Relaxed crystal structures

Ta3InC2 (P63/mmc), relaxed in r2SCAN:
{"group": "P6_3/mmc", "cell": {"a": 3.119, "c": 19.893}, "sites": [["Ta", "2a", 0, 0, 0], ["In", "2b", 0, 0, 0.25], ["Ta", "4f", "1/3", "2/3", 0.1281], ["C", "4f", "2/3", "1/3", 0.0657]]}

Ta3In2C2 (P-3m1), relaxed in r2SCAN:
{"group": "P-3m1", "cell": {"a": 3.16, "c": 12.604}, "sites": [["Ta", "1a", 0, 0, 0], ["Ta", "2d", "2/3", "1/3", 0.1981], ["C", "2d", "1/3", "2/3", 0.1041], ["In", "2c", 0, 0, 0.3882]]}

Ta4InC3 (P63/mmc), relaxed in r2SCAN:
{"group": "P6_3/mmc", "cell": {"a": 3.146, "c": 24.851}, "sites": [["C", "2a", 0, 0, 0], ["Ta", "4f", "1/3", "2/3", 0.0536], ["C", "4f", "2/3", "1/3", 0.1047], ["Ta", "4e", 0, 0, 0.152], ["In", "2c", "1/3", "2/3", 0.25]]}

Ta6In3C4 (R3m), relaxed in r2SCAN:
{"group": "R3m", "cell": {"a": 3.142, "c": 69.818}, "sites": [["In", "3a", 0, 0, 0], ["In", "3a", 0, 0, 0.0422], ["Ta", "3a", 0, 0, 0.4103], ["C", "3a", 0, 0, 0.7611], ["Ta", "3a", 0, 0, 0.112], ["Ta", "3a", 0, 0, 0.4805], ["C", "3a", 0, 0, 0.8311], ["Ta", "3a", 0, 0, 0.1827], ["C", "3a", 0, 0, 0.5351], ["Ta", "3a", 0, 0, 0.8875], ["C", "3a", 0, 0, 0.2392], ["Ta", "3a", 0, 0, 0.5893], ["In", "3a", 0, 0, 0.9579]]}

Ta6In3C4 (P-3m1), relaxed in r2SCAN:
{"group": "P-3m1", "cell": {"a": 3.151, "c": 45.434}, "sites": [["In", "2c", 0, 0, 0.0311], ["Ta", "2d", "1/3", "2/3", 0.0842], ["C", "2d", "2/3", "1/3", 0.1101], ["Ta", "2c", 0, 0, 0.1382], ["C", "2d", "1/3", "2/3", 0.1675], ["Ta", "2d", "2/3", "1/3", 0.1969], ["C", "2c", 0, 0, 0.225], ["Ta", "2d", "1/3", "2/3", 0.2508], ["In", "2d", "2/3", "1/3", 0.3041], ["In", "2d", "2/3", "1/3", 0.3663], ["Ta", "2d", "1/3", "2/3", 0.419], ["C", "2c", 0, 0, 0.4458], ["Ta", "2d", "2/3", "1/3", 0.4728]]}

Ta2InC (R-3m), relaxed in r2SCAN:
{"group": "R-3m", "cell": {"a": 3.138, "c": 45.048}, "sites": [["In", "6c", 0, 0, 0.0315], ["Ta", "6c", 0, 0, 0.2486], ["C", "6c", 0, 0, 0.4453], ["Ta", "6c", 0, 0, 0.1393]]}

Ta2InC (R-3m), relaxed in r2SCAN:
{"group": "R-3m", "cell": {"a": 3.126, "c": 69.377}, "sites": [["In", "3a", 0, 0, 0], ["In", "6c", 0, 0, 0.0427], ["Ta", "6c", 0, 0, 0.2555], ["C", "6c", 0, 0, 0.4289], ["Ta", "6c", 0, 0, 0.1134], ["Ta", "6c", 0, 0, 0.1846], ["C", "3b", 0, 0, 0.5]]}
